Relaxed structures from a DFT study of these cases:
- Cl in place of one Ni atom in the top plane of the ferromagnetic Ni(111) surface
- Cl in place of one Ni atom 2.0 Å below the ferromagnetic Ni(111) surface
- Cl in place of one Ni atom 4.0 Å below the ferromagnetic Ni(111) surface

They can include metastable forms, forms that only their symmetry keeps from distorting, and reference structures, such as a clean host or a free molecule. Many lattices were held, and may come from another functional. Learned potentials proposed many of the starting structures, and made any amorphous part.

A slab (1 Cl and 53 Ni atoms, net moment 32.2 μB), relaxed in rev-vdW-DF2 with the first 18 atoms held:
54
Lattice="7.4071 0 0 -3.7035 6.4147 0 0 0 23.6" pbc="T T F"
Ni 0 1.425 5.5
Ni 2.469 1.425 5.5
Ni 4.938 1.425 5.5
Ni -1.234 3.564 5.5
Ni 1.234 3.564 5.5
Ni 3.703 3.564 5.5
Ni -2.469 5.702 5.5
Ni 0 5.702 5.5
Ni 2.469 5.702 5.5
Ni 1.234 0.713 7.516
Ni 3.704 0.713 7.516
Ni 6.172 0.713 7.516
Ni 0 2.851 7.516
Ni 2.469 2.851 7.516
Ni 4.938 2.851 7.516
Ni -1.234 4.989 7.516
Ni 1.234 4.989 7.516
Ni 3.704 4.989 7.516
Ni -0.001 0.002 9.532
Ni 2.468 0 9.531
Ni 4.939 0 9.531
Ni -1.234 2.138 9.533
Ni 1.232 2.137 9.532
Ni 3.703 2.135 9.533
Ni -2.467 4.277 9.533
Ni 0 4.275 9.531
Ni 2.469 4.276 9.541
Ni -0.001 5.702 11.544
Ni -0.004 1.427 11.56
Ni 2.467 1.428 11.556
Ni 4.939 1.426 11.557
Ni -1.235 3.561 11.558
Ni 1.234 3.561 11.56
Ni 3.705 3.561 11.553
Ni -2.473 5.701 11.555
Ni 2.47 5.702 11.559
Ni 1.217 0.721 13.573
Ni 3.704 0.718 13.56
Ni 6.171 0.735 13.596
Ni -0.023 2.838 13.597
Ni 2.452 2.847 13.585
Ni 4.954 2.839 13.589
Ni -1.24 4.984 13.56
Ni 1.232 4.989 13.56
Ni 3.698 5.002 13.584
Ni 3.713 2.141 15.528
Ni -0.004 4.302 15.536
Ni 4.94 4.264 15.528
Ni -1.22 6.406 15.54
Ni 1.21 6.405 15.535
Ni 1.252 2.173 15.601
Ni 2.471 4.273 15.551
Ni 3.681 6.378 15.6
Cl 0.046 1.395 17.274

A slab (1 Cl and 53 Ni atoms, net moment 32.2 μB), relaxed in rev-vdW-DF2 with the first 18 atoms held:
54
Lattice="7.4071 0 0 -3.7035 6.4147 0 0 0 23.6" pbc="T T F"
Ni 0 1.425 5.5
Ni 2.469 1.425 5.5
Ni 4.938 1.425 5.5
Ni -1.234 3.564 5.5
Ni 1.234 3.564 5.5
Ni 3.703 3.564 5.5
Ni -2.469 5.702 5.5
Ni 0 5.702 5.5
Ni 2.469 5.702 5.5
Ni 1.234 0.713 7.516
Ni 3.704 0.713 7.516
Ni 6.172 0.713 7.516
Ni 0 2.851 7.516
Ni 2.469 2.851 7.516
Ni 4.938 2.851 7.516
Ni -1.234 4.989 7.516
Ni 1.234 4.989 7.516
Ni 3.704 4.989 7.516
Ni 0 0 9.532
Ni 2.469 0 9.53
Ni 4.94 0.002 9.532
Ni 1.234 2.138 9.531
Ni 3.704 2.14 9.53
Ni 6.171 2.139 9.535
Ni -0.001 4.274 9.532
Ni 2.469 4.276 9.539
Ni 4.937 4.275 9.53
Ni -0.003 1.428 11.547
Ni 2.471 1.424 11.544
Ni -2.467 5.701 11.544
Ni 0.003 5.7 11.541
Ni 4.938 1.425 11.555
Ni -1.235 3.564 11.555
Ni 1.231 3.564 11.555
Ni 3.705 3.563 11.554
Ni 2.467 5.704 11.555
Ni 1.229 0.716 13.544
Ni 3.709 0.723 13.564
Ni 6.169 0.74 13.586
Ni -0.027 2.839 13.586
Ni 4.953 2.842 13.588
Ni 2.474 2.853 13.562
Ni -1.24 4.979 13.564
Ni 1.253 4.978 13.574
Ni 3.705 4.983 13.562
Ni -0.005 0.032 15.509
Ni 2.467 0.002 15.53
Ni 1.204 2.127 15.509
Ni 0.017 4.289 15.524
Ni 1.232 6.394 15.524
Ni 3.703 2.074 15.564
Ni -2.412 4.31 15.564
Ni 2.451 4.287 15.61
Cl 3.836 3.489 17.298

A slab (1 Cl and 53 Ni atoms, net moment 31.9 μB), relaxed in rev-vdW-DF2 with the first 18 atoms held:
54
Lattice="7.4071 0 0 -3.7035 6.4147 0 0 0 23.6" pbc="T T F"
Ni 0 1.425 5.5
Ni 2.469 1.425 5.5
Ni 4.938 1.425 5.5
Ni -1.234 3.564 5.5
Ni 1.234 3.564 5.5
Ni 3.703 3.564 5.5
Ni -2.469 5.702 5.5
Ni 0 5.702 5.5
Ni 2.469 5.702 5.5
Ni 1.234 0.713 7.516
Ni 3.704 0.713 7.516
Ni 6.172 0.713 7.516
Ni 0 2.851 7.516
Ni 2.469 2.851 7.516
Ni 4.938 2.851 7.516
Ni -1.234 4.989 7.516
Ni 1.234 4.989 7.516
Ni 3.704 4.989 7.516
Ni 2.468 0.002 9.543
Ni 4.932 0 9.529
Ni -1.238 2.144 9.528
Ni 1.239 2.142 9.528
Ni 3.702 2.14 9.532
Ni -0.002 4.278 9.546
Ni 2.468 4.272 9.529
Ni 4.936 4.276 9.543
Ni -3.701 6.413 9.52
Ni 4.898 1.449 11.537
Ni 0.043 1.459 11.497
Ni 2.463 5.65 11.503
Ni 2.473 1.432 11.569
Ni -1.241 3.575 11.58
Ni 1.234 3.566 11.572
Ni 3.7 3.559 11.57
Ni -2.456 5.695 11.565
Ni -0.012 5.703 11.582
Cl 6.308 0.65 13.272
Ni 1.259 0.717 13.625
Ni 3.66 0.72 13.629
Ni -0.005 2.891 13.629
Ni 2.458 2.857 13.605
Ni 4.91 2.884 13.629
Ni -1.244 4.994 13.616
Ni 1.198 4.974 13.629
Ni 3.71 4.964 13.625
Ni 2.46 0.004 15.627
Ni 1.208 2.14 15.619
Ni 3.705 2.138 15.61
Ni -0.013 4.286 15.629
Ni 2.455 4.3 15.617
Ni 4.931 4.284 15.627
Ni 4.913 0.003 15.667
Ni 6.158 2.161 15.673
Ni -3.696 6.411 15.709

A slab (1 Cl and 53 Ni atoms, net moment 31.5 μB), relaxed in rev-vdW-DF2 with the first 18 atoms held:
54
Lattice="7.4071 0 0 -3.7035 6.4147 0 0 0 23.6" pbc="T T F"
Ni 0 1.425 5.5
Ni 2.469 1.425 5.5
Ni 4.938 1.425 5.5
Ni -1.234 3.564 5.5
Ni 1.234 3.564 5.5
Ni 3.703 3.564 5.5
Ni -2.469 5.702 5.5
Ni 0 5.702 5.5
Ni 2.469 5.702 5.5
Ni 1.234 0.713 7.516
Ni 3.704 0.713 7.516
Ni 6.172 0.713 7.516
Ni 0 2.851 7.516
Ni 2.469 2.851 7.516
Ni 4.938 2.851 7.516
Ni -1.234 4.989 7.516
Ni 1.234 4.989 7.516
Ni 3.704 4.989 7.516
Ni 2.468 0.001 9.544
Ni 1.234 2.136 9.537
Ni -1.218 2.155 9.508
Ni 3.686 2.153 9.51
Ni 0 4.271 9.542
Ni 2.469 4.268 9.541
Ni -3.7 6.414 9.542
Ni 1.235 6.399 9.497
Ni 4.938 4.269 9.554
Ni 0.031 1.429 11.57
Ni 2.432 1.429 11.569
Ni 1.234 3.547 11.574
Ni -1.228 3.583 11.579
Ni 3.699 3.574 11.578
Ni -0.032 5.649 11.585
Ni 2.505 5.637 11.584
Ni -2.467 5.691 11.588
Cl 4.968 1.132 11.744
Ni 1.237 0.698 13.618
Ni -0.002 2.843 13.605
Ni 2.474 2.843 13.601
Ni -1.241 4.976 13.629
Ni 1.235 4.958 13.637
Ni 3.715 4.974 13.63
Ni 3.673 0.69 13.687
Ni 6.207 0.687 13.694
Ni 4.939 2.878 13.665
Ni -1.229 2.136 15.641
Ni 1.237 2.131 15.605
Ni 3.703 2.135 15.638
Ni -2.466 4.277 15.648
Ni -0.001 4.266 15.622
Ni 2.474 4.265 15.621
Ni -3.694 6.403 15.644
Ni -1.239 6.402 15.642
Ni 1.236 6.4 15.654
